Relaxed structures: Pnma SrNbO3(010) on Pm-3m SrTiO3(100)

1 cell of SrNbO3(010) on 2 of SrTiO3(100), with [001] along [011]; the film is strained by −2.8% and −2.9% in the plane and +2.4% along its normal. The learned potential PET-MAD placed the film on the substrate, for up to three pairs of terminations. DFT then relaxed up to 6 Å on each side of the interface, with the rest of the substrate held and the rest of the film rigid, and the same atoms of each slab alone.

The interface (6 Nb, 48 O, 16 Sr and 10 Ti atoms), relaxed in r2SCAN+rVV10:
80
Lattice="3.902 3.902 0 -3.902 3.902 0 0 0 43.2" pbc="T T F"
O 1.948 1.948 6.721
O 1.948 5.85 6.721
Sr -3.898 3.904 6.93
Sr 0.004 3.904 6.93
Ti -1.95 1.952 8.622
Ti 1.952 1.952 8.622
O -0.001 1.949 8.667
O -1.952 3.9 8.666
O 1.95 3.9 8.666
O -0.001 5.851 8.667
O 1.95 1.949 10.633
O 1.95 5.851 10.633
Sr -3.9 3.903 10.675
Sr 0.002 3.903 10.675
Ti -1.951 1.951 12.568
O 0 1.951 12.568
Ti 1.951 1.951 12.568
O -1.951 3.902 12.568
O 1.951 3.902 12.568
O 0 5.853 12.568
Sr 0 0 14.519
O -1.951 1.951 14.519
O 1.951 1.951 14.519
Sr 0 3.902 14.519
Ti -1.951 1.951 16.47
O 0 1.951 16.47
Ti 1.951 1.951 16.47
O -1.951 3.902 16.47
O 1.951 3.902 16.47
O 0 5.853 16.47
Sr 0 0 18.421
O -1.951 1.951 18.421
O 1.951 1.951 18.421
Sr 0 3.902 18.421
Ti -1.95 1.953 20.347
Ti 1.949 1.95 20.347
O 0.001 1.943 20.38
O -1.942 3.901 20.382
O 1.945 3.901 20.393
O 0.001 5.86 20.395
O 1.938 1.939 22.345
O -1.935 1.962 22.345
Sr 0 3.903 22.266
Sr 3.901 3.902 22.266
Ti -1.951 1.951 24.236
Ti 1.952 1.952 24.236
O 0.001 1.926 24.344
O -1.924 3.902 24.34
O 1.925 3.902 24.307
O 0.002 5.881 24.303
Sr 0.002 3.906 26.084
Sr 3.9 3.901 26.084
O 1.926 5.826 26.309
O -1.918 5.872 26.309
Nb -1.946 1.951 28.272
O 0.003 2.325 28.285
O -2.323 3.9 28.294
Nb -1.95 5.849 28.272
O 2.322 3.9 28.356
O 0.003 5.484 28.365
Sr 0.025 3.88 30.34
Sr 0.02 7.774 30.341
O 1.901 1.918 30.36
O -1.905 1.993 30.36
Nb 1.947 1.948 32.41
Nb -1.945 1.954 32.411
O 2.343 3.903 32.372
O 0 5.465 32.358
O 0.001 2.356 32.476
O -2.351 3.902 32.465
O 1.911 5.819 34.458
O -1.913 5.884 34.458
Sr -0.014 0.015 34.569
Sr -0.018 3.917 34.571
O -0.011 1.938 36.438
Nb 1.943 1.97 36.438
O -1.935 3.914 36.439
Nb 1.936 5.864 36.438
O 1.912 3.914 36.49
O -0.011 5.895 36.496

The strained slab of Pnma SrNbO3(010) alone (6 Nb, 18 O and 6 Sr atoms), relaxed in r2SCAN+rVV10:
30
Lattice="3.902 3.902 0 -3.902 3.902 0 0 0 24" pbc="T T F"
Sr 3.859 3.906 6.897
Sr -0.002 3.956 6.896
O 1.908 5.782 6.89
O -1.871 5.881 6.89
Nb -1.949 1.953 8.903
Nb 1.949 1.95 8.903
O 0.001 2.37 8.871
O -2.369 3.902 8.883
O 2.365 3.902 8.967
O 0.001 5.441 8.978
O 1.895 1.916 10.99
O -1.903 1.998 10.99
Sr 0.025 3.876 11.011
Sr 0.022 7.771 11.011
O 2.343 3.903 13.011
O 0 5.465 12.998
Nb 1.947 1.948 13.05
Nb -1.945 1.954 13.051
O 0.001 2.357 13.116
O -2.351 3.903 13.105
O 1.911 5.82 15.098
O -1.913 5.885 15.098
Sr -0.015 0.016 15.209
Sr -0.018 3.917 15.211
O -0.012 1.938 17.078
Nb 1.943 1.97 17.078
O -1.935 3.914 17.079
O 1.911 3.914 17.13
O -0.011 5.895 17.136
Nb 1.935 5.865 17.078

The interface (6 Nb, 48 O, 16 Sr and 10 Ti atoms), relaxed in r2SCAN+rVV10:
80
Lattice="3.902 3.902 0 -3.902 3.902 0 0 0 43.2" pbc="T T F"
O 0.046 1.979 6.649
O -1.913 3.936 6.643
O 1.989 3.936 6.643
O 0.046 5.881 6.649
Ti 1.89 1.905 6.737
Ti 1.89 5.807 6.737
Sr -0.035 3.886 8.477
Sr 3.867 3.886 8.477
O -1.932 1.957 8.578
O -1.932 5.859 8.578
Ti 1.908 1.948 10.545
O 0.022 1.952 10.528
O -1.923 3.902 10.529
O 1.979 3.902 10.529
Ti 1.908 5.85 10.545
O 0.022 5.854 10.528
Sr 0 0 12.467
O -1.951 1.951 12.467
O 1.951 1.951 12.467
Sr 0 3.902 12.467
Ti -1.951 1.951 14.418
O 0 1.951 14.418
Ti 1.951 1.951 14.418
O -1.951 3.902 14.418
O 1.951 3.902 14.418
O 0 5.853 14.418
Sr 0 0 16.369
O -1.951 1.951 16.369
O 1.951 1.951 16.369
Sr 0 3.902 16.369
Ti -1.951 1.951 18.32
O 0 1.951 18.32
Ti 1.951 1.951 18.32
O -1.951 3.902 18.32
O 1.951 3.902 18.32
O 0 5.853 18.32
Sr 0 3.903 20.222
Sr 3.901 3.902 20.222
O 1.946 5.848 20.293
O -1.945 5.858 20.293
Ti -1.949 1.951 22.2
Ti -1.952 5.851 22.2
O 0.002 1.927 22.26
O -1.925 3.901 22.263
O 1.932 3.901 22.281
O 0.002 5.873 22.283
Sr -3.898 3.901 24.042
Sr 0.002 3.898 24.041
O 1.932 1.937 24.259
O -1.931 1.969 24.258
Nb -1.95 1.95 26.229
O 0.002 5.474 26.245
Nb -1.947 5.854 26.229
O 0.002 2.325 26.304
O -2.325 3.902 26.298
O 2.332 3.902 26.251
Sr -0.012 0.015 28.287
Sr -0.01 3.921 28.287
O 1.921 5.817 28.307
O -1.906 5.877 28.307
O 0.005 2.314 30.319
O -2.311 3.899 30.33
Nb -1.942 1.95 30.369
O 2.316 3.899 30.411
O 0.005 5.491 30.423
Nb -1.95 5.848 30.37
O 1.877 1.91 32.438
O -1.889 2.014 32.438
Sr 0.037 3.865 32.399
Sr 0.035 7.755 32.399
O 2.367 3.904 34.434
O 0 5.441 34.419
Nb -1.947 1.956 34.511
Nb 1.95 1.953 34.51
O -2.366 3.904 34.549
O 0.001 2.372 34.563
Sr 3.857 3.925 36.495
Sr -0.014 3.965 36.497
O 1.891 5.77 36.554
O -1.863 5.892 36.554

The strained slab of Pnma SrNbO3(010) alone (6 Nb, 18 O and 6 Sr atoms), relaxed in r2SCAN+rVV10:
30
Lattice="3.902 3.902 0 -3.902 3.902 0 0 0 24" pbc="T T F"
O -0.002 1.939 6.929
Nb 1.953 1.962 6.943
O -1.935 3.908 6.923
O 1.928 3.908 6.862
O -0.002 5.88 6.853
Nb 1.944 5.857 6.943
Sr -0.004 0.011 8.783
Sr -0.005 3.912 8.782
O 1.912 5.815 8.909
O -1.901 5.885 8.909
O 0.005 2.33 10.885
O -2.325 3.9 10.898
Nb -1.942 1.95 10.954
O 2.329 3.9 10.985
O 0.005 5.48 10.997
Nb -1.949 5.848 10.954
O 1.878 1.909 13.017
O -1.888 2.013 13.016
Sr 0.038 3.865 12.977
Sr 0.036 7.754 12.977
O 2.368 3.904 15.012
O 0.001 5.44 14.997
Nb -1.947 1.955 15.089
Nb 1.951 1.953 15.088
O 0.002 2.371 15.142
O -2.365 3.904 15.127
Sr 3.858 3.925 17.073
Sr -0.013 3.964 17.075
O 1.892 5.769 17.133
O -1.862 5.891 17.132

The interface (6 Nb, 48 O, 16 Sr and 10 Ti atoms), relaxed in r2SCAN+rVV10:
80
Lattice="3.902 3.902 0 -3.902 3.902 0 0 0 43.2" pbc="T T F"
O 1.948 1.948 6.621
O 1.948 5.85 6.621
Sr -3.898 3.904 6.829
Sr 0.004 3.904 6.829
Ti -1.95 1.952 8.521
Ti 1.952 1.952 8.521
O -0.001 1.949 8.567
O -1.952 3.9 8.566
O 1.95 3.9 8.566
O -0.001 5.851 8.567
O 1.95 1.949 10.532
O 1.95 5.851 10.532
Sr -3.9 3.903 10.575
Sr 0.002 3.903 10.575
Ti -1.951 1.951 12.467
O 0 1.951 12.467
Ti 1.951 1.951 12.467
O -1.951 3.902 12.467
O 1.951 3.902 12.467
O 0 5.853 12.467
Sr 0 0 14.418
O -1.951 1.951 14.418
O 1.951 1.951 14.418
Sr 0 3.902 14.418
Ti -1.951 1.951 16.369
O 0 1.951 16.369
Ti 1.951 1.951 16.369
O -1.951 3.902 16.369
O 1.951 3.902 16.369
O 0 5.853 16.369
Sr 0 0 18.32
O -1.951 1.951 18.32
O 1.951 1.951 18.32
Sr 0 3.902 18.32
Ti 1.929 5.855 20.241
O 0.005 1.924 20.268
Ti 1.93 1.951 20.294
O -1.915 3.896 20.269
O 1.935 3.907 20.276
O 0.013 5.878 20.27
O -1.927 1.957 22.217
Sr -0.033 3.896 22.213
Sr 3.869 3.909 22.213
O -1.932 5.848 22.212
O 0.046 1.949 24.102
O 0.039 5.855 24.087
Ti 1.856 5.851 24.089
Ti 1.862 1.953 24.196
O -1.883 3.881 24.212
O 2.009 3.922 24.195
Nb -1.873 3.913 26.249
Nb 2.03 3.889 26.242
O -1.9 1.952 26.267
O -1.874 5.851 26.355
O -3.826 3.913 26.543
O 0.078 3.894 26.583
Sr 0.06 1.948 28.242
Sr 0.085 5.862 28.237
O -1.899 3.838 28.396
O 2.065 3.95 28.396
O 1.651 1.947 30.365
Nb -1.866 3.9 30.401
Nb 2.025 3.896 30.398
O 0.079 4.279 30.37
O -1.499 1.948 30.477
O 0.079 7.432 30.47
Sr 0.112 1.901 32.43
Sr 0.114 5.815 32.429
O 1.955 3.86 32.469
O -1.811 3.964 32.468
O 0.078 7.391 34.45
O -1.457 1.952 34.464
Nb -1.87 3.906 34.541
Nb 2.027 3.904 34.541
O 1.614 1.953 34.579
O 0.079 4.322 34.594
Sr 0.033 1.973 36.526
Sr 0.064 5.915 36.528
O -1.933 3.818 36.585
O 2.117 3.94 36.584
